Relaxed structures: BiBrTe on antimonene

In the stack, the two sheets are strained by up to about 3% to share a cell.

The stack (Bi12Br12Sb26Te12), relaxed in r2SCAN+rVV10:
62
Lattice="14.7536 0 0 -7.3768 12.777 0 0 0 22.959" pbc="T T F"
Sb 10.771 0.978 7.014
Sb 6.803 1.977 7.014
Sb 2.852 2.951 7.006
Sb -1.132 3.904 6.992
Sb 9.647 4.895 7.01
Sb 5.7 5.907 7.004
Sb 1.715 6.884 6.966
Sb -2.283 7.85 6.981
Sb 8.516 8.844 7.021
Sb 4.546 9.843 7.004
Sb 0.545 10.829 6.984
Sb -3.42 11.803 7.015
Sb 7.377 12.773 7.029
Sb 8.494 0.328 8.637
Sb 4.543 1.315 8.647
Sb 0.586 2.299 8.636
Sb 11.358 3.267 8.639
Sb 7.38 4.262 8.65
Sb 3.419 5.263 8.61
Sb -0.555 6.215 8.584
Sb 10.218 7.186 8.632
Sb 6.237 8.201 8.64
Sb 2.251 9.185 8.594
Sb -1.715 10.139 8.611
Sb 5.097 12.129 8.649
Sb -5.675 11.132 8.656
Te 2.77 0.174 12.348
Te 6.46 10.811 12.348
Te 10.152 0.169 12.356
Te -0.934 2.303 12.358
Te 6.461 2.298 12.351
Te 2.758 4.419 12.373
Te 10.138 4.437 12.356
Te 6.457 6.546 12.356
Te -0.928 6.568 12.389
Te -4.604 8.698 12.358
Te 2.777 8.674 12.384
Te -0.903 10.827 12.374
Bi 0.309 0.169 14.116
Bi 7.693 0.178 14.135
Bi 4.001 2.293 14.128
Bi 11.37 2.302 14.127
Bi 0.304 4.424 14.141
Bi 7.685 4.426 14.13
Bi 4.004 6.549 14.142
Bi -3.389 6.561 14.139
Bi 0.312 8.692 14.15
Bi 7.685 8.686 14.12
Bi -3.379 10.823 14.126
Bi 4.005 10.82 14.13
Br 5.234 0.173 15.973
Br 12.607 0.172 15.966
Br 1.534 2.296 15.968
Br 8.917 2.304 15.98
Br -2.16 4.434 15.975
Br 5.229 4.416 15.978
Br 1.539 6.553 15.977
Br 8.91 6.56 15.975
Br -2.151 8.697 15.974
Br 5.232 8.682 15.971
Br -5.838 10.82 15.961
Br 1.551 10.822 15.976
